Relaxed crystal structures

NaBaHI (P4/nmm), relaxed in r2SCAN+rVV10:
{"group": "P4/nmm", "origin": 2, "cell": {"a": 4.659, "c": 12.398}, "sites": [["H", "2a", 0.75, 0.25, 0], ["Na", "2b", 0.75, 0.25, 0.5], ["Ba", "2c", 0.25, 0.25, 0.1071], ["I", "2c", 0.25, 0.25, 0.7815]]}

NaBaHI (P4/nmm), relaxed in r2SCAN+rVV10:
{"group": "P4/nmm", "origin": 2, "cell": {"a": 4.56, "c": 13.886}, "sites": [["H", "2a", 0.75, 0.25, 0], ["Na", "2c", 0.25, 0.25, 0.5611], ["Ba", "2c", 0.25, 0.25, 0.1012], ["I", "2c", 0.25, 0.25, 0.7949]]}

NaBa2O (R-3m), relaxed in r2SCAN+rVV10:
{"group": "R-3m", "cell": {"a": 3.958, "c": 61.012}, "sites": [["Ba", "3a", 0, 0, 0], ["Ba", "3b", 0, 0, 0.5], ["Ba", "6c", 0, 0, 0.2835], ["O", "6c", 0, 0, 0.3607], ["Na", "6c", 0, 0, 0.1097]]}

NaBa4TlN2 (R-3m), relaxed in r2SCAN+rVV10:
{"group": "R-3m", "cell": {"a": 3.938, "c": 59.652}, "sites": [["Tl", "3a", 0, 0, 0], ["Na", "3b", 0, 0, 0.5], ["Ba", "6c", 0, 0, 0.3847], ["N", "6c", 0, 0, 0.2554], ["Ba", "6c", 0, 0, 0.102]]}

NaSr4TlN2 (R-3m), relaxed in r2SCAN+rVV10:
{"group": "R-3m", "cell": {"a": 3.793, "c": 56.279}, "sites": [["Tl", "3a", 0, 0, 0], ["Na", "3b", 0, 0, 0.5], ["Sr", "6c", 0, 0, 0.3852], ["N", "6c", 0, 0, 0.2561], ["Sr", "6c", 0, 0, 0.1005]]}

NaCa4LaN2 (R-3m), relaxed in r2SCAN+rVV10:
{"group": "R-3m", "cell": {"a": 3.712, "c": 57.466}, "sites": [["La", "3a", 0, 0, 0], ["Na", "3b", 0, 0, 0.5], ["N", "6c", 0, 0, 0.3599], ["Ca", "6c", 0, 0, 0.2854], ["Ca", "6c", 0, 0, 0.1102]]}

NaCa4TlN2 (P-6m2), relaxed in r2SCAN+rVV10:
{"group": "P-6m2", "cell": {"a": 3.563, "c": 18.034}, "sites": [["Tl", "1a", 0, 0, 0], ["Ca", "2h", "1/3", "2/3", 0.1599], ["N", "2i", "2/3", "1/3", 0.2323], ["Ca", "2g", 0, 0, 0.2982], ["Na", "1d", "1/3", "2/3", 0.5]]}

NaY4C2H (R-3m), relaxed in r2SCAN+rVV10:
{"group": "R-3m", "cell": {"a": 3.593, "c": 45.752}, "sites": [["H", "3a", 0, 0, 0], ["Na", "3b", 0, 0, 0.5], ["Y", "6c", 0, 0, 0.3668], ["C", "6c", 0, 0, 0.27], ["Y", "6c", 0, 0, 0.0916]]}

NaBa2O (I4/mcm), relaxed in r2SCAN+rVV10:
{"group": "I4/mcm", "cell": {"a": 10.335, "c": 6.638}, "sites": [["Na", "4a", 0, 0, 0.25], ["O", "4b", 0, 0.5, 0.25], ["Ba", "8h", 0.128, 0.628, 0]]}

NaBa2O (I4/mcm), relaxed in PBEsol:
{"group": "I4/mcm", "cell": {"a": 10.136, "c": 6.591}, "sites": [["Na", "4a", 0, 0, 0.25], ["O", "4b", 0, 0.5, 0.25], ["Ba", "8h", 0.1294, 0.6294, 0]]}

NaLiBa4O2 (I422), relaxed in r2SCAN+rVV10:
{"group": "I422", "cell": {"a": 10.13, "c": 6.575}, "sites": [["Na", "2a", 0, 0, 0], ["Li", "2b", 0, 0, 0.5], ["O", "4c", 0, 0.5, 0], ["Ba", "8j", 0.131, 0.631, 0.25]]}

NaBa4TlN2 (Amm2), relaxed in r2SCAN+rVV10:
{"group": "Amm2", "cell": {"a": 5.93, "b": 3.79, "c": 22.152}, "sites": [["Tl", "2b", 0.5, 0, 0.043], ["Na", "2a", 0, 0, 0.9776], ["Ba", "2a", 0, 0, 0.6229], ["Ba", "2b", 0.5, 0, 0.2204], ["N", "2a", 0, 0, 0.207], ["Ba", "2b", 0.5, 0, 0.3883], ["Ba", "2a", 0, 0, 0.7894], ["N", "2b", 0.5, 0, 0.8055]]}

NaBa4TlN2 (Cm), relaxed in PBEsol:
{"group": "Cm", "cell": {"a": 21.939, "b": 3.757, "c": 5.952, "beta": 90.33}, "sites": [["Tl", "2a", 0.043, 0, 0.5], ["Na", "2a", 0.9751, 0, -0.0031], ["Ba", "2a", 0.6225, 0, 0.0041], ["Ba", "2a", 0.2206, 0, 0.4919], ["N", "2a", 0.2065, 0, 0.0297], ["Ba", "2a", 0.388, 0, 0.4923], ["Ba", "2a", 0.7887, 0, 0.006], ["N", "2a", 0.8056, 0, 0.4639]]}
